Relaxed structures: I4/m Ta4N5(001) on Pn-3m SiC2N4(100)

1 cell of Ta4N5(001) on 1 of SiC2N4(100), with [010] along [010]; the film is strained by −3.1% and −3.1% in the plane and +1.4% along its normal. The learned potential PET-MAD placed the film on the substrate, for up to three pairs of terminations. DFT then relaxed up to 6 Å on each side of the interface, with the rest of the substrate held and the rest of the film rigid, and the same atoms of each slab alone.

The interface (12 C, 54 N, 6 Si and 24 Ta atoms), relaxed in r2SCAN+rVV10:
96
Lattice="6.6394 0 0 0 6.6394 0 0 0 46.08" pbc="T T F"
N 6.25 0.354 7.115
C 5.962 1.147 7.926
N 5.722 2.094 8.795
Si 4.474 2.384 9.746
N 3.151 1.415 9.976
C 2.099 1.264 10.568
N 4.364 3.817 10.604
C 5.108 4.778 10.749
N 5.747 5.762 10.933
N 1.057 1.089 11.124
Si 0.055 0.045 12.005
N 5.674 0.966 12.934
N 0.966 5.674 12.934
C 4.98 1.66 13.628
C 1.66 4.98 13.628
N 4.286 2.354 14.322
N 2.354 4.286 14.322
Si 3.32 3.32 15.288
N 2.354 2.354 16.254
N 4.286 4.286 16.254
C 1.66 1.66 16.948
C 4.98 4.98 16.948
N 0.966 0.966 17.642
N 5.674 5.674 17.642
Si 0 0 18.608
N 5.674 0.966 19.574
N 0.966 5.674 19.574
C 4.98 1.66 20.267
C 1.66 4.98 20.267
N 4.286 2.354 20.962
N 2.354 4.286 20.962
Si 3.403 3.407 21.912
N 4.487 4.464 22.682
N 2.322 2.505 22.923
C 5.328 4.983 23.386
Si 1.186 6.096 23.71
C 1.832 1.882 23.82
N 6.143 5.548 24.105
N 1.285 1.167 24.696
C 3.018 4.207 24.95
N 2.269 5.203 24.974
N 3.737 3.253 25.106
N 3.2 0.766 26.927
Ta 1.185 1.539 27.056
N 5.867 2.073 27.074
Ta 3.961 2.747 27.097
N 0.453 6.109 27.126
N 1.864 3.443 27.199
N 4.445 4.753 27.235
Ta 2.367 5.456 27.185
Ta 5.144 0.012 27.255
N 5.135 0.179 29.237
N 1.206 1.377 29.164
N 3.789 2.755 29.231
Ta 5.816 2.201 29.326
Ta 1.762 3.385 29.32
N 6.508 4.097 29.301
Ta 4.606 4.772 29.341
N 2.568 5.434 29.269
Ta 0.542 6.012 29.325
Ta 1.268 1.475 31.337
Ta 5.08 0.073 31.354
N 3.173 0.771 31.433
Ta 3.878 2.668 31.365
Ta 2.467 5.51 31.371
N 5.89 2.092 31.495
N 1.867 3.486 31.501
N 4.477 4.694 31.513
N 0.463 6.09 31.5
N 5.166 0.163 33.583
N 1.175 1.378 33.583
Ta 5.788 2.171 33.62
N 3.783 2.771 33.588
Ta 1.766 3.384 33.613
N 6.494 4.086 33.582
Ta 4.582 4.793 33.607
N 2.563 5.409 33.587
Ta 0.554 6.002 33.62
N 3.174 0.765 35.697
Ta 5.094 0.104 35.764
Ta 1.254 1.431 35.764
N 5.881 2.156 35.759
Ta 3.834 2.683 35.767
N 1.785 3.477 35.758
N 4.554 4.7 35.756
Ta 2.506 5.488 35.77
N 0.463 6.02 35.76
Ta 5.742 2.107 37.766
Ta 1.835 3.334 37.766
Ta 4.513 4.838 37.763
Ta 0.607 6.067 37.765
N 5.22 0.126 37.999
N 1.125 1.408 38.007
N 3.818 2.814 38.002
N 2.537 5.357 38.006
N 6.493 4.086 38.205

The strained slab of I4/m Ta4N5(001) alone (30 N and 24 Ta atoms), relaxed in r2SCAN+rVV10:
54
Lattice="6.6394 0 0 0 6.6394 0 0 0 25.6" pbc="T T F"
N 2.905 1.238 7.092
N 5.603 2.512 7.36
N 1.632 3.934 7.362
N 4.178 5.18 7.362
N 0.207 6.602 7.362
Ta 4.867 0.477 7.556
Ta 0.942 1.999 7.556
Ta 3.667 3.199 7.556
Ta 2.144 5.916 7.556
N 4.86 0.632 9.548
N 0.948 1.843 9.55
N 3.509 3.193 9.549
N 2.299 5.922 9.548
Ta 5.554 2.659 9.609
Ta 1.484 3.888 9.611
N 6.224 4.557 9.6
Ta 4.324 5.227 9.613
Ta 0.254 6.455 9.611
Ta 4.805 0.548 11.658
N 2.905 1.238 11.733
Ta 1.005 1.928 11.659
Ta 3.596 3.137 11.658
Ta 2.215 5.978 11.659
N 5.609 2.556 11.788
N 1.585 3.943 11.788
N 4.227 5.171 11.787
N 0.201 6.559 11.789
N 4.899 0.632 13.87
N 0.907 1.847 13.87
Ta 5.521 2.641 13.906
N 3.516 3.24 13.875
Ta 1.498 3.853 13.899
N 6.226 4.556 13.868
Ta 4.314 5.263 13.894
N 2.295 5.879 13.874
Ta 0.286 6.471 13.907
N 2.906 1.235 15.983
N 5.614 2.625 16.046
N 1.518 3.947 16.045
N 4.286 5.169 16.042
N 0.196 6.49 16.046
Ta 4.826 0.574 16.05
Ta 0.986 1.9 16.05
Ta 3.566 3.152 16.053
Ta 2.239 5.957 16.057
Ta 4.245 5.308 18.049
Ta 5.475 2.576 18.052
Ta 1.567 3.803 18.053
Ta 0.339 6.537 18.051
N 4.952 0.595 18.285
N 0.858 1.877 18.294
N 3.551 3.283 18.288
N 2.269 5.827 18.293
N 6.225 4.556 18.491
